Relaxed structures: Fm-3m Au(111) on I4/mmm Ba4Sb2O(001)

15 cells of Au(111) on 4 of Ba4Sb2O(001), with [31-4] along [010]; the film is strained by +2.2% and −1.7% in the plane and −0.4% along its normal. The learned potential PET-MAD placed the film on the substrate, for up to three pairs of terminations. DFT then relaxed up to 6 Å on each side of the interface, with the rest of the substrate held and the rest of the film rigid, and the same atoms of each slab alone.

The interface (Au75Ba48O12Sb24), relaxed in r2SCAN+rVV10:
159
Lattice="10.5025 0 0 0 10.5025 0 0 0 50.4" pbc="T T F"
Ba 0 0.003 6.946
Ba 5.251 0.003 6.946
Ba 0 5.254 6.946
Ba 5.251 5.254 6.946
Sb 2.627 2.626 7.513
Sb 7.878 2.626 7.513
Sb 2.627 7.878 7.513
Sb 7.878 7.878 7.513
O 0.005 0.003 9.582
O 5.257 0.003 9.582
O 0.005 5.254 9.582
O 5.257 5.254 9.582
Ba 2.623 0 9.93
Ba 7.874 0 9.93
Ba 0.003 2.629 9.933
Ba 5.254 2.629 9.933
Ba 2.623 5.251 9.93
Ba 7.874 5.251 9.93
Ba 0.003 7.88 9.933
Ba 5.254 7.88 9.933
Sb 2.626 2.626 12.567
Sb 7.877 2.626 12.567
Sb 2.626 7.877 12.567
Sb 7.877 7.877 12.567
Ba 0 0 13.167
Ba 5.251 0 13.167
Ba 0 5.251 13.167
Ba 5.251 5.251 13.167
Ba 2.626 2.626 16.066
Ba 7.877 2.626 16.066
Ba 2.626 7.877 16.066
Ba 7.877 7.877 16.066
Sb 0 0 16.666
Sb 5.251 0 16.666
Sb 0 5.251 16.666
Sb 5.251 5.251 16.666
Ba 2.626 0 19.174
Ba 7.877 0 19.174
Ba 0 2.626 19.174
O 2.626 2.626 19.174
Ba 5.251 2.626 19.174
O 7.877 2.626 19.174
Ba 2.626 5.251 19.174
Ba 7.877 5.251 19.174
Ba 0 7.877 19.174
O 2.626 7.877 19.174
Ba 5.251 7.877 19.174
O 7.877 7.877 19.174
Sb 0 0 21.683
Sb 5.251 0 21.683
Sb 0 5.251 21.683
Sb 5.251 5.251 21.683
Ba 2.626 2.626 22.283
Ba 7.877 2.626 22.283
Ba 2.626 7.877 22.283
Ba 7.877 7.877 22.283
Ba 0 0 25.182
Ba 5.251 0 25.182
Ba 0 5.251 25.182
Ba 5.251 5.251 25.182
Sb 2.626 2.626 25.782
Sb 7.877 2.626 25.782
Sb 2.626 7.877 25.782
Sb 7.877 7.877 25.782
O 5.249 0.002 28.018
O 0.002 5.266 28.039
O 5.251 5.253 28.004
O 0 10.493 28.033
Ba 2.625 0.004 28.229
Ba 0.001 2.628 28.199
Ba 5.249 2.629 28.197
Ba 2.629 5.268 28.218
Ba 7.874 5.251 28.222
Ba 5.25 7.877 28.232
Ba 7.875 10.49 28.207
Ba 0 7.879 28.263
Sb 2.62 2.64 30.744
Sb 7.881 2.619 30.716
Sb 7.839 7.851 30.837
Sb 2.666 7.907 30.852
Ba 5.257 0.045 31.259
Ba 10.483 0.02 31.296
Ba 0.009 5.245 31.287
Ba 5.252 5.205 31.282
Au 8.007 1.987 33.423
Au 2.429 3.345 33.441
Au 6.681 7.649 33.466
Au 3.824 8.214 33.483
Au 3.119 0.528 33.932
Au 5.21 2.668 33.924
Au 7.35 4.829 33.941
Au 1.749 6.118 33.961
Au 9.436 6.894 33.952
Au 1.053 8.914 33.957
Au 8.742 9.715 33.986
Au 0.344 1.303 34.101
Au 10.089 4 34.088
Au 4.511 5.477 34.181
Au 5.993 10.397 34.159
Au 5.388 8.6 36.165
Au 1.979 1.752 36.337
Au 6.861 3.111 36.261
Au 4.036 3.78 36.336
Au 1.303 4.494 36.294
Au 6.19 5.923 36.348
Au 0.521 7.31 36.335
Au 8.169 8.05 36.309
Au 2.679 9.428 36.294
Au 7.6 0.369 36.361
Au 4.744 1.009 36.37
Au 9.605 2.418 36.372
Au 8.957 5.251 36.357
Au 3.305 6.668 36.369
Au 10.378 10.098 36.352
Au 1.476 0.092 38.672
Au 9.178 0.792 38.672
Au 6.377 1.492 38.672
Au 3.576 2.192 38.672
Au 0.776 2.893 38.672
Au 8.477 3.593 38.672
Au 5.677 4.293 38.672
Au 2.876 4.993 38.672
Au 0.075 5.693 38.672
Au 7.777 6.394 38.672
Au 4.977 7.094 38.672
Au 2.176 7.794 38.672
Au 9.878 8.494 38.672
Au 7.077 9.194 38.672
Au 4.277 9.894 38.672
Au 3.103 0.564 41.033
Au 0.303 1.264 41.033
Au 8.005 1.964 41.033
Au 5.204 2.664 41.033
Au 2.403 3.364 41.033
Au 10.105 4.064 41.033
Au 7.304 4.765 41.033
Au 4.504 5.465 41.033
Au 1.703 6.165 41.033
Au 9.405 6.865 41.033
Au 6.604 7.565 41.033
Au 3.804 8.265 41.033
Au 1.003 8.966 41.033
Au 8.705 9.666 41.033
Au 5.904 10.366 41.033
Au 7.534 0.339 43.449
Au 4.733 1.039 43.449
Au 1.932 1.739 43.449
Au 9.634 2.439 43.449
Au 6.833 3.14 43.449
Au 4.033 3.84 43.449
Au 1.232 4.54 43.449
Au 8.934 5.24 43.449
Au 6.133 5.94 43.449
Au 3.333 6.641 43.449
Au 0.532 7.341 43.449
Au 8.234 8.041 43.449
Au 5.433 8.741 43.449
Au 2.633 9.441 43.449
Au 10.334 10.141 43.449

The strained slab of Fm-3m Au(111) alone (Au75), relaxed in r2SCAN+rVV10:
75
Lattice="10.5025 0 0 0 10.5025 0 0 0 23.04" pbc="T T F"
Au 3.135 0.545 6.793
Au 0.333 1.245 6.794
Au 8.034 1.942 6.794
Au 5.232 2.641 6.794
Au 2.431 3.345 6.795
Au 10.133 4.045 6.794
Au 7.332 4.742 6.794
Au 4.534 5.444 6.795
Au 1.734 6.146 6.795
Au 9.437 6.846 6.795
Au 6.636 7.542 6.794
Au 3.835 8.246 6.794
Au 1.035 8.948 6.794
Au 8.736 9.645 6.794
Au 5.936 10.343 6.794
Au 7.548 0.33 9.188
Au 4.747 1.029 9.188
Au 1.947 1.731 9.188
Au 9.648 2.432 9.188
Au 6.847 3.13 9.188
Au 4.046 3.831 9.188
Au 1.245 4.532 9.188
Au 8.946 5.232 9.188
Au 6.146 5.931 9.188
Au 3.346 6.632 9.188
Au 0.546 7.334 9.188
Au 8.248 8.032 9.188
Au 5.448 8.732 9.188
Au 2.647 9.433 9.188
Au 10.348 10.134 9.188
Au 1.467 0.11 11.526
Au 9.169 0.81 11.526
Au 6.369 1.511 11.526
Au 3.568 2.211 11.526
Au 0.767 2.911 11.526
Au 8.469 3.611 11.526
Au 5.668 4.311 11.526
Au 2.868 5.011 11.526
Au 0.067 5.712 11.526
Au 7.769 6.412 11.526
Au 4.968 7.112 11.526
Au 2.168 7.812 11.526
Au 9.869 8.512 11.526
Au 7.069 9.213 11.526
Au 4.268 9.913 11.526
Au 3.095 0.582 13.887
Au 0.294 1.282 13.887
Au 7.996 1.982 13.887
Au 5.195 2.683 13.887
Au 2.395 3.383 13.887
Au 10.097 4.083 13.887
Au 7.296 4.783 13.887
Au 4.495 5.483 13.887
Au 1.695 6.183 13.887
Au 9.396 6.883 13.887
Au 6.596 7.584 13.887
Au 3.795 8.284 13.887
Au 0.994 8.984 13.887
Au 8.696 9.684 13.887
Au 5.896 10.384 13.887
Au 7.525 0.357 16.303
Au 4.725 1.058 16.303
Au 1.924 1.758 16.303
Au 9.626 2.458 16.303
Au 6.825 3.158 16.303
Au 4.024 3.858 16.303
Au 1.224 4.558 16.303
Au 8.926 5.258 16.303
Au 6.125 5.959 16.303
Au 3.324 6.659 16.303
Au 0.524 7.359 16.303
Au 8.226 8.059 16.303
Au 5.425 8.759 16.303
Au 2.624 9.46 16.303
Au 10.326 10.16 16.303
